Relaxed surfaces of UNi4Cu (F-43m)

Miller indices refer to the conventional cell with roughly a = 6.8 Å. A slab's termination, or an adsorbate's site, needn't be the most stable one. Unless it was free, the lattice is the bulk crystal's, which may come from another functional.

A (110) slab (8 Cu, 32 Ni and 8 U atoms, net moment 5.3 μB), relaxed in RPBE:
48
Lattice="4.867 0 0 0 13.7658 0 0 0 25.1341" pbc="T T F"
Ni 2.433 5.649 8.063
Ni 2.433 12.531 8.063
U 2.433 3.401 8.912
U 2.433 10.284 8.912
Ni 1.205 0.856 9.013
Ni 3.662 0.856 9.013
Cu 0 5.293 8.974
Ni 1.205 7.739 9.013
Ni 3.662 7.739 9.013
Cu 0 12.176 8.974
Ni 0 2.749 9.908
Ni 0 9.632 9.908
Ni 2.433 6.143 10.327
Ni 2.433 13.026 10.327
Cu 2.433 1.781 11.337
Ni 1.207 4.296 11.345
Ni 3.66 4.296 11.345
Cu 2.433 8.664 11.337
Ni 1.207 11.179 11.345
Ni 3.66 11.179 11.345
U 0 0.043 11.379
U 0 6.926 11.379
Ni 0 2.487 12.396
Ni 0 9.37 12.396
Ni 2.433 5.929 12.738
Ni 2.433 12.812 12.738
Ni 1.227 0.855 13.789
Ni 3.64 0.855 13.789
U 2.433 3.485 13.755
Cu 0 5.222 13.797
Ni 1.227 7.738 13.789
Ni 3.64 7.738 13.789
U 2.433 10.368 13.755
Cu 0 12.105 13.797
Ni 0 2.701 14.807
Ni 0 9.584 14.807
Ni 2.433 6.191 15.227
Ni 2.433 13.074 15.227
Ni 1.229 4.298 16.121
Ni 3.638 4.298 16.121
Ni 1.229 11.18 16.121
Ni 3.638 11.18 16.121
Cu 2.433 1.852 16.16
U 0 6.843 16.222
Cu 2.433 8.735 16.16
U 0 13.726 16.222
Ni 0 2.207 17.071
Ni 0 9.09 17.071

A (110) slab with S added as an adsorbate (8 Cu, 32 Ni, 1 S and 8 U atoms, net moment 5.5 μB), relaxed in RPBE with the first 34 atoms held:
49
Lattice="4.867 0 0 0 13.7658 0 0 0 25.1341" pbc="T T F"
Ni 2.433 5.649 6.813
Ni 2.433 12.531 6.813
U 2.433 3.401 7.662
Cu 0 5.293 7.724
U 2.433 10.284 7.662
Cu 0 12.176 7.724
Ni 1.205 0.856 7.763
Ni 3.662 0.856 7.763
Ni 1.205 7.739 7.763
Ni 3.662 7.739 7.763
Ni 0 2.749 8.658
Ni 0 9.632 8.658
Ni 2.433 6.143 9.077
Ni 2.433 13.026 9.077
U 0 0.043 10.129
Cu 2.433 1.781 10.087
Ni 1.207 4.296 10.095
Ni 3.66 4.296 10.095
U 0 6.926 10.129
Cu 2.433 8.664 10.087
Ni 1.207 11.179 10.095
Ni 3.66 11.179 10.095
Ni 0 2.487 11.146
Ni 0 9.37 11.146
Ni 2.433 5.929 11.488
Ni 2.433 12.812 11.488
Ni 1.227 0.855 12.539
Ni 3.64 0.855 12.539
U 2.433 3.485 12.505
Cu 0 5.222 12.547
Ni 1.227 7.738 12.539
Ni 3.64 7.738 12.539
U 2.433 10.368 12.505
Cu 0 12.105 12.547
Ni 0 2.711 13.549
Ni 0 9.58 13.573
Ni 2.433 6.136 13.887
Ni 2.433 13.071 13.961
Cu 2.433 1.802 14.869
Cu 2.433 8.816 14.894
Ni 1.226 11.209 14.879
Ni 3.641 11.209 14.879
Ni 1.213 4.199 14.967
Ni 3.654 4.199 14.967
U 0 13.685 14.977
U 0 6.885 15.082
Ni 0 2.117 15.809
Ni 0 9.17 15.85
S 2.433 5.74 16.132
